Relaxed structures: Nb3Ga2C

In Nb3Ga2C, one Nb atom in 12 was replaced by V or W. All runs used one cell of 24 atoms, in which the atoms and the lattice relaxed.

Nb3Ga2C (P4132), relaxed in rVV10 (our DFT code):
{"group": "P4_132", "cell": {"a": 7.126}, "sites": [["C", "4a", 0.125, 0.625, 0.875], ["Ga", "8c", 0.0683, 0.0683, 0.0683], ["Nb", "12d", 0.0452, 0.875, 0.7048]]}

V substituting for Nb in Nb3Ga2C (P4132), 1 in 12, relaxed in r2SCAN (our DFT code):
24
Lattice="7.031 -0.0228 0.0228 -0.0227 7.0218 0.0255 0.0227 0.0255 7.0218" pbc="T T T"
Nb 6.135 4.931 0.36
Ga 0.481 0.496 0.513
Nb 1.419 3.177 0.915
C 4.377 6.141 0.922
Ga 5.744 2.231 1.296
Nb 3.185 0.871 1.472
Nb 3.814 4.362 2.102
Ga 1.265 5.78 2.276
C 2.578 2.577 2.69
Nb 5.592 6.716 2.674
Ga 6.551 3.973 3.056
V 0.885 1.455 3.21
Nb 4.4 2.075 3.853
Ga 3.034 6.54 4.034
C 6.222 0.913 4.354
Nb 2.066 3.814 4.4
Ga 4.797 4.786 4.808
Nb 0.328 6.182 4.957
Nb 6.734 2.622 5.591
Ga 2.249 1.279 5.75
Nb 4.986 0.324 6.14
C 0.885 4.415 6.17
Ga 4.003 3.03 6.563
Nb 2.643 5.604 6.735

V substituting for Nb in Nb3Ga2C (P4132), 1 in 12, relaxed in PBEsol (VASP):
24
Lattice="6.9827 -0.0217 0.0217 -0.0216 6.9762 0.0265 0.0216 0.0265 6.9762" pbc="T T T"
Nb 6.098 4.903 0.358
Ga 0.473 0.486 0.503
Nb 1.407 3.155 0.91
C 4.348 6.101 0.916
Ga 5.7 2.212 1.293
Nb 3.165 0.866 1.46
Nb 3.788 4.333 2.088
Ga 1.262 5.736 2.255
C 2.562 2.562 2.673
Nb 5.552 6.672 2.657
Ga 6.513 3.939 3.042
V 0.878 1.451 3.193
Nb 4.37 2.063 3.828
Ga 3.017 6.504 4.003
C 6.177 0.908 4.327
Nb 2.051 3.794 4.372
Ga 4.77 4.762 4.783
Nb 0.328 6.143 4.924
Nb 6.688 2.608 5.559
Ga 2.226 1.277 5.703
Nb 4.951 0.323 6.098
C 0.878 4.385 6.128
Ga 3.969 3.018 6.526
Nb 2.62 5.57 6.694

V substituting for Nb in Nb3Ga2C (P4132), 1 in 12, relaxed in rVV10 (our DFT code):
24
Lattice="7.1046 -0.0221 0.0221 -0.0221 7.0881 0.025 0.0221 0.025 7.0881" pbc="T T T"
Nb 6.2 4.978 0.362
Ga 0.48 0.494 0.512
Nb 1.432 3.206 0.926
C 4.424 6.199 0.929
Ga 5.798 2.246 1.313
Nb 3.219 0.88 1.483
Nb 3.855 4.403 2.12
Ga 1.285 5.828 2.29
C 2.607 2.601 2.716
Nb 5.651 6.778 2.699
Ga 6.627 4.002 3.09
V 0.894 1.47 3.241
Nb 4.446 2.097 3.89
Ga 3.071 6.608 4.065
C 6.285 0.923 4.394
Nb 2.087 3.852 4.44
Ga 4.855 4.837 4.858
Nb 0.333 6.243 5.002
Nb 6.805 2.646 5.646
Ga 2.264 1.296 5.795
Nb 5.037 0.327 6.196
C 0.894 4.456 6.227
Ga 4.037 3.064 6.63
Nb 2.67 5.657 6.796

V substituting for Nb in Nb3Ga2C (P4132), 1 in 12, relaxed in r2SCAN+D3(BJ) (our DFT code):
24
Lattice="6.9982 -0.0226 0.0226 -0.0226 6.9891 0.0255 0.0226 0.0255 6.9891" pbc="T T T"
Nb 6.106 4.907 0.359
Ga 0.478 0.492 0.509
Nb 1.41 3.16 0.911
C 4.357 6.113 0.918
Ga 5.716 2.219 1.292
Nb 3.168 0.866 1.463
Nb 3.797 4.341 2.094
Ga 1.26 5.751 2.264
C 2.565 2.565 2.678
Nb 5.568 6.683 2.661
Ga 6.522 3.952 3.044
V 0.88 1.446 3.193
Nb 4.379 2.067 3.836
Ga 3.02 6.511 4.014
C 6.194 0.909 4.334
Nb 2.058 3.799 4.38
Ga 4.775 4.765 4.787
Nb 0.328 6.153 4.932
Nb 6.701 2.611 5.568
Ga 2.237 1.275 5.721
Nb 4.962 0.325 6.111
C 0.88 4.395 6.142
Ga 3.984 3.018 6.535
Nb 2.631 5.579 6.702

V substituting for Nb in Nb3Ga2C (P4132), 1 in 12, relaxed in HSEsol (our DFT code):
24
Lattice="6.9694 -0.0255 0.0255 -0.0254 6.9517 0.0247 0.0254 0.0247 6.9517" pbc="T T T"
Nb 6.077 4.883 0.358
Ga 0.474 0.491 0.506
Nb 1.411 3.153 0.908
C 4.337 6.078 0.915
Ga 5.685 2.207 1.284
Nb 3.153 0.858 1.463
Nb 3.773 4.314 2.079
Ga 1.255 5.72 2.254
Nb 5.546 6.651 2.646
C 2.555 2.547 2.666
Ga 6.495 3.929 3.027
V 0.878 1.438 3.176
Nb 4.362 2.051 3.815
Ga 3.014 6.472 3.995
C 6.169 0.902 4.311
Nb 2.045 3.77 4.358
Ga 4.759 4.732 4.765
Nb 0.318 6.122 4.915
Nb 6.679 2.595 5.533
Ga 2.229 1.264 5.693
Nb 4.951 0.315 6.078
C 0.878 4.373 6.111
Ga 3.965 3.002 6.495
Nb 2.622 5.546 6.671

W substituting for Nb in Nb3Ga2C (P4132), 1 in 12, relaxed in r2SCAN (our DFT code):
24
Lattice="7.0507 -0.0156 0.0156 -0.0156 7.0338 0.0186 0.0156 0.0186 7.0338" pbc="T T T"
Nb 6.16 4.943 0.356
Ga 0.482 0.491 0.501
Nb 1.427 3.182 0.894
C 4.395 6.149 0.908
Ga 5.766 2.24 1.286
Nb 3.2 0.868 1.472
Nb 3.831 4.379 2.097
Ga 1.273 5.777 2.267
C 2.613 2.612 2.67
Nb 5.605 6.733 2.659
Ga 6.563 3.993 3.047
W 0.885 1.445 3.203
Nb 4.411 2.084 3.857
Ga 3.039 6.547 4.032
C 6.209 0.897 4.386
Nb 2.08 3.829 4.414
Ga 4.81 4.793 4.806
Nb 0.328 6.17 4.958
Nb 6.741 2.641 5.602
Ga 2.258 1.274 5.766
Nb 4.99 0.324 6.153
C 0.885 4.42 6.178
Ga 4.011 3.033 6.566
Nb 2.646 5.617 6.735

W substituting for Nb in Nb3Ga2C (P4132), 1 in 12, relaxed in PBEsol (VASP):
24
Lattice="7.0021 -0.0134 0.0134 -0.0134 6.9894 0.018 0.0134 0.018 6.9894" pbc="T T T"
Nb 6.119 4.914 0.351
Ga 0.472 0.479 0.49
Nb 1.419 3.164 0.887
C 4.366 6.111 0.899
Ga 5.722 2.222 1.283
Nb 3.18 0.862 1.462
Nb 3.805 4.354 2.08
Ga 1.272 5.733 2.243
Nb 5.565 6.692 2.639
C 2.6 2.599 2.65
Ga 6.525 3.963 3.032
W 0.879 1.439 3.185
Nb 4.38 2.074 3.834
Ga 3.024 6.513 4
C 6.16 0.891 4.359
Nb 2.066 3.802 4.387
Ga 4.784 4.772 4.782
Nb 0.325 6.13 4.928
Nb 6.694 2.628 5.562
Ga 2.234 1.272 5.722
Nb 4.954 0.321 6.113
C 0.879 4.391 6.137
Ga 3.975 3.023 6.531
Nb 2.627 5.58 6.692

W substituting for Nb in Nb3Ga2C (P4132), 1 in 12, relaxed in rVV10 (our DFT code):
24
Lattice="7.1163 -0.0149 0.0149 -0.0149 7.1054 0.0182 0.0149 0.0182 7.1054" pbc="T T T"
Nb 6.224 4.995 0.359
Ga 0.48 0.488 0.497
Nb 1.441 3.213 0.903
C 4.436 6.209 0.913
Ga 5.813 2.259 1.305
Nb 3.23 0.874 1.489
Nb 3.867 4.429 2.117
Ga 1.292 5.827 2.281
C 2.64 2.641 2.695
Nb 5.658 6.804 2.683
Ga 6.629 4.029 3.083
W 0.893 1.462 3.237
Nb 4.451 2.108 3.898
Ga 3.074 6.62 4.068
C 6.263 0.904 4.432
Nb 2.098 3.865 4.459
Ga 4.861 4.85 4.863
Nb 0.331 6.232 5.006
Nb 6.804 2.668 5.656
Ga 2.274 1.293 5.819
Nb 5.036 0.327 6.22
C 0.893 4.461 6.237
Ga 4.041 3.073 6.64
Nb 2.664 5.674 6.804

W substituting for Nb in Nb3Ga2C (P4132), 1 in 12, relaxed in r2SCAN+D3(BJ) (our DFT code):
24
Lattice="7.0166 -0.0146 0.0146 -0.0146 7.0024 0.0179 0.0146 0.0179 7.0024" pbc="T T T"
Nb 6.134 4.921 0.356
Ga 0.479 0.486 0.496
Nb 1.42 3.165 0.889
C 4.374 6.121 0.901
Ga 5.738 2.229 1.282
Nb 3.183 0.864 1.463
Nb 3.814 4.363 2.089
Ga 1.268 5.749 2.254
Nb 5.58 6.701 2.646
C 2.601 2.602 2.657
Ga 6.532 3.973 3.035
W 0.881 1.437 3.187
Nb 4.389 2.077 3.841
Ga 3.025 6.52 4.011
C 6.177 0.892 4.366
Nb 2.073 3.814 4.394
Ga 4.787 4.774 4.786
Nb 0.327 6.142 4.932
Nb 6.705 2.629 5.578
Ga 2.246 1.271 5.738
Nb 4.964 0.324 6.127
C 0.881 4.398 6.148
Ga 3.991 3.022 6.539
Nb 2.629 5.594 6.703
